Relaxed crystal structures

ScPd2Au (Pmmn), relaxed in r2SCAN:
{"group": "Pmmn", "origin": 2, "cell": {"a": 4.624, "b": 5.754, "c": 4.959}, "sites": [["Sc", "2a", 0.25, 0.25, 0.1735], ["Pd", "4e", 0.25, 0.001, 0.6731], ["Au", "2b", 0.25, 0.75, 0.1817]]}

TiRhPd2 (P4/mmm), relaxed in r2SCAN:
{"group": "P4/mmm", "cell": {"a": 3.831, "c": 3.942}, "sites": [["Ti", "1a", 0, 0, 0], ["Rh", "1c", 0.5, 0.5, 0], ["Pd", "2e", 0, 0.5, 0.5]]}

VRhPd2 (P4/mmm), relaxed in r2SCAN:
{"group": "P4/mmm", "cell": {"a": 3.786, "c": 3.953}, "sites": [["V", "1a", 0, 0, 0], ["Rh", "1c", 0.5, 0.5, 0], ["Pd", "2e", 0, 0.5, 0.5]]}

TiCoPd2 (P4/mmm), no spin, relaxed in r2SCAN:
{"group": "P4/mmm", "cell": {"a": 3.785, "c": 3.791}, "sites": [["Ti", "1a", 0, 0, 0], ["Co", "1c", 0.5, 0.5, 0], ["Pd", "2e", 0, 0.5, 0.5]]}

NbRhPd2 (P4/mmm), relaxed in r2SCAN:
{"group": "P4/mmm", "cell": {"a": 3.843, "c": 4.061}, "sites": [["Nb", "1a", 0, 0, 0], ["Rh", "1c", 0.5, 0.5, 0], ["Pd", "2e", 0, 0.5, 0.5]]}

VRhPd2 (Cmcm), relaxed in r2SCAN:
{"group": "Cmcm", "cell": {"a": 5.396, "b": 9.608, "c": 4.341}, "sites": [["V", "4c", 0, 0.3235, 0.25], ["Rh", "4c", 0, 0.8253, 0.25], ["Pd", "8g", 0.2526, 0.0809, 0.25]]}

TiNiPd2 (Cmcm), no spin, relaxed in r2SCAN:
{"group": "Cmcm", "cell": {"a": 5.404, "b": 9.297, "c": 4.36}, "sites": [["Ti", "4c", 0, 0.3282, 0.25], ["Ni", "4c", 0, 0.8355, 0.25], ["Pd", "8g", 0.2468, 0.0872, 0.25]]}

NbRuPd2 (P4/mmm), relaxed in r2SCAN:
{"group": "P4/mmm", "cell": {"a": 3.832, "c": 4.069}, "sites": [["Nb", "1a", 0, 0, 0], ["Ru", "1c", 0.5, 0.5, 0], ["Pd", "2e", 0, 0.5, 0.5]]}

VRuPd2 (P4/mmm), relaxed in r2SCAN:
{"group": "P4/mmm", "cell": {"a": 3.867, "c": 7.531}, "sites": [["V", "2g", 0, 0, 0.2288], ["Pd", "2h", 0.5, 0.5, 0.2476], ["Ru", "2f", 0, 0.5, 0], ["Pd", "2e", 0, 0.5, 0.5]]}

NbRuPd2 (P4/mmm), relaxed in r2SCAN:
{"group": "P4/mmm", "cell": {"a": 3.963, "c": 7.652}, "sites": [["Nb", "2g", 0, 0, 0.2321], ["Pd", "2h", 0.5, 0.5, 0.2475], ["Ru", "2f", 0, 0.5, 0], ["Pd", "2e", 0, 0.5, 0.5]]}
